Relaxed structures from a DFT study of Fe on Ni's site in NiAl (Pm-3m)

They can include metastable forms and reference structures, such as a clean host or a free molecule. Learned potentials proposed many of the starting structures, and made any amorphous part.

A periodic cell (Al64FeNi63, net moment 2 μB), relaxed in r2SCAN:
128
Lattice="11.4544 0 0 0 11.4544 0 0 0 11.4544" pbc="T T T"
Fe 0 0 0
Ni 2.882 0 0
Ni 5.727 0 0
Ni 8.572 0 0
Ni 0 2.882 0
Ni 2.87 2.87 0
Ni 5.727 2.871 0
Ni 8.584 2.87 0
Ni 0 5.727 0
Ni 2.871 5.727 0
Ni 5.727 5.727 0
Ni 8.583 5.727 0
Ni 0 8.572 0
Ni 2.87 8.584 0
Ni 5.727 8.583 0
Ni 8.584 8.584 0
Al 1.429 1.429 1.429
Al 4.298 1.434 1.434
Al 7.156 1.434 1.434
Al 10.026 1.429 1.429
Al 1.434 4.298 1.434
Al 4.296 4.296 1.435
Al 7.158 4.296 1.435
Al 10.021 4.298 1.434
Al 1.434 7.156 1.434
Al 4.296 7.158 1.435
Al 7.158 7.158 1.435
Al 10.021 7.156 1.434
Al 1.429 10.026 1.429
Al 4.298 10.021 1.434
Al 7.156 10.021 1.434
Al 10.026 10.026 1.429
Ni 0 0 2.882
Ni 2.87 0 2.87
Ni 5.727 0 2.871
Ni 8.584 0 2.87
Ni 0 2.87 2.87
Ni 2.858 2.858 2.858
Ni 5.727 2.864 2.864
Ni 8.596 2.858 2.858
Ni 0 5.727 2.871
Ni 2.864 5.727 2.864
Ni 5.727 5.727 2.866
Ni 8.591 5.727 2.864
Ni 0 8.584 2.87
Ni 2.858 8.596 2.858
Ni 5.727 8.591 2.864
Ni 8.596 8.596 2.858
Al 1.434 1.434 4.298
Al 4.296 1.435 4.296
Al 7.158 1.435 4.296
Al 10.021 1.434 4.298
Al 1.435 4.296 4.296
Al 4.295 4.295 4.295
Al 7.16 4.295 4.295
Al 10.02 4.296 4.296
Al 1.435 7.158 4.296
Al 4.295 7.16 4.295
Al 7.16 7.16 4.295
Al 10.02 7.158 4.296
Al 1.434 10.021 4.298
Al 4.296 10.02 4.296
Al 7.158 10.02 4.296
Al 10.021 10.021 4.298
Ni 0 0 5.727
Ni 2.871 0 5.727
Ni 5.727 0 5.727
Ni 8.583 0 5.727
Ni 0 2.871 5.727
Ni 2.864 2.864 5.727
Ni 5.727 2.866 5.727
Ni 8.591 2.864 5.727
Ni 0 5.727 5.727
Ni 2.866 5.727 5.727
Ni 5.727 5.727 5.727
Ni 8.588 5.727 5.727
Ni 0 8.583 5.727
Ni 2.864 8.591 5.727
Ni 5.727 8.588 5.727
Ni 8.591 8.591 5.727
Al 1.434 1.434 7.156
Al 4.296 1.435 7.158
Al 7.158 1.435 7.158
Al 10.021 1.434 7.156
Al 1.435 4.296 7.158
Al 4.295 4.295 7.16
Al 7.16 4.295 7.16
Al 10.02 4.296 7.158
Al 1.435 7.158 7.158
Al 4.295 7.16 7.16
Al 7.16 7.16 7.16
Al 10.02 7.158 7.158
Al 1.434 10.021 7.156
Al 4.296 10.02 7.158
Al 7.158 10.02 7.158
Al 10.021 10.021 7.156
Ni 0 0 8.572
Ni 2.87 0 8.584
Ni 5.727 0 8.583
Ni 8.584 0 8.584
Ni 0 2.87 8.584
Ni 2.858 2.858 8.596
Ni 5.727 2.864 8.591
Ni 8.596 2.858 8.596
Ni 0 5.727 8.583
Ni 2.864 5.727 8.591
Ni 5.727 5.727 8.588
Ni 8.591 5.727 8.591
Ni 0 8.584 8.584
Ni 2.858 8.596 8.596
Ni 5.727 8.591 8.591
Ni 8.596 8.596 8.596
Al 1.429 1.429 10.026
Al 4.298 1.434 10.021
Al 7.156 1.434 10.021
Al 10.026 1.429 10.026
Al 1.434 4.298 10.021
Al 4.296 4.296 10.02
Al 7.158 4.296 10.02
Al 10.021 4.298 10.021
Al 1.434 7.156 10.021
Al 4.296 7.158 10.02
Al 7.158 7.158 10.02
Al 10.021 7.156 10.021
Al 1.429 10.026 10.026
Al 4.298 10.021 10.021
Al 7.156 10.021 10.021
Al 10.026 10.026 10.026

A periodic cell (Al64FeNi63, net moment 1.2 μB), relaxed in RPBE:
128
Lattice="11.6656 0 0 0 11.6656 0 0 0 11.6656" pbc="T T T"
Fe 0 0 0
Ni 2.911 0 0
Ni 5.833 0 0
Ni 8.754 0 0
Ni 0 2.911 0
Ni 2.922 2.922 0
Ni 5.833 2.924 0
Ni 8.743 2.922 0
Ni 0 5.833 0
Ni 2.924 5.833 0
Ni 5.833 5.833 0
Ni 8.742 5.833 0
Ni 2.922 8.743 0
Ni 5.833 8.742 0
Ni 8.743 8.743 0
Ni 0 8.754 0
Al 1.451 1.451 1.451
Al 4.376 1.457 1.457
Al 7.289 1.457 1.457
Al 10.215 1.451 1.451
Al 1.457 4.376 1.457
Al 4.375 4.375 1.461
Al 7.291 4.375 1.461
Al 10.208 4.376 1.457
Al 1.457 7.289 1.457
Al 4.375 7.291 1.461
Al 7.291 7.291 1.461
Al 10.208 7.289 1.457
Al 1.451 10.215 1.451
Al 4.376 10.208 1.457
Al 7.289 10.208 1.457
Al 10.215 10.215 1.451
Ni 0 0 2.911
Ni 2.922 0 2.922
Ni 5.833 0 2.924
Ni 8.743 0 2.922
Ni 0 2.922 2.922
Ni 2.908 2.908 2.908
Ni 5.833 2.915 2.915
Ni 8.758 2.908 2.908
Ni 0 5.833 2.924
Ni 2.915 5.833 2.915
Ni 5.833 5.833 2.92
Ni 8.751 5.833 2.915
Ni 0 8.743 2.922
Ni 2.908 8.758 2.908
Ni 5.833 8.751 2.915
Ni 8.758 8.758 2.908
Al 1.457 1.457 4.376
Al 4.375 1.461 4.375
Al 7.291 1.461 4.375
Al 10.208 1.457 4.376
Al 1.461 4.375 4.375
Al 4.373 4.373 4.373
Al 7.293 4.373 4.373
Al 10.204 4.375 4.375
Al 1.461 7.291 4.375
Al 4.373 7.293 4.373
Al 7.293 7.293 4.373
Al 10.204 7.291 4.375
Al 1.457 10.208 4.376
Al 4.375 10.204 4.375
Al 7.291 10.204 4.375
Al 10.208 10.208 4.376
Ni 0 0 5.833
Ni 2.924 0 5.833
Ni 5.833 0 5.833
Ni 8.742 0 5.833
Ni 0 2.924 5.833
Ni 2.915 2.915 5.833
Ni 5.833 2.92 5.833
Ni 8.751 2.915 5.833
Ni 0 5.833 5.833
Ni 2.92 5.833 5.833
Ni 5.833 5.833 5.833
Ni 8.746 5.833 5.833
Ni 0 8.742 5.833
Ni 5.833 8.746 5.833
Ni 2.915 8.751 5.833
Ni 8.751 8.751 5.833
Al 1.457 1.457 7.289
Al 4.375 1.461 7.291
Al 7.291 1.461 7.291
Al 10.208 1.457 7.289
Al 1.461 4.375 7.291
Al 4.373 4.373 7.293
Al 7.293 4.373 7.293
Al 10.204 4.375 7.291
Al 1.461 7.291 7.291
Al 4.373 7.293 7.293
Al 7.293 7.293 7.293
Al 10.204 7.291 7.291
Al 1.457 10.208 7.289
Al 4.375 10.204 7.291
Al 7.291 10.204 7.291
Al 10.208 10.208 7.289
Ni 2.922 0 8.743
Ni 5.833 0 8.742
Ni 8.743 0 8.743
Ni 0 2.922 8.743
Ni 0 5.833 8.742
Ni 5.833 5.833 8.746
Ni 0 8.743 8.743
Ni 0 0 8.754
Ni 2.908 2.908 8.758
Ni 5.833 2.915 8.751
Ni 8.758 2.908 8.758
Ni 2.915 5.833 8.751
Ni 8.751 5.833 8.751
Ni 2.908 8.758 8.758
Ni 5.833 8.751 8.751
Ni 8.758 8.758 8.758
Al 1.451 1.451 10.215
Al 4.376 1.457 10.208
Al 7.289 1.457 10.208
Al 10.215 1.451 10.215
Al 1.457 4.376 10.208
Al 4.375 4.375 10.204
Al 7.291 4.375 10.204
Al 10.208 4.376 10.208
Al 1.457 7.289 10.208
Al 4.375 7.291 10.204
Al 7.291 7.291 10.204
Al 10.208 7.289 10.208
Al 1.451 10.215 10.215
Al 4.376 10.208 10.208
Al 7.289 10.208 10.208
Al 10.215 10.215 10.215
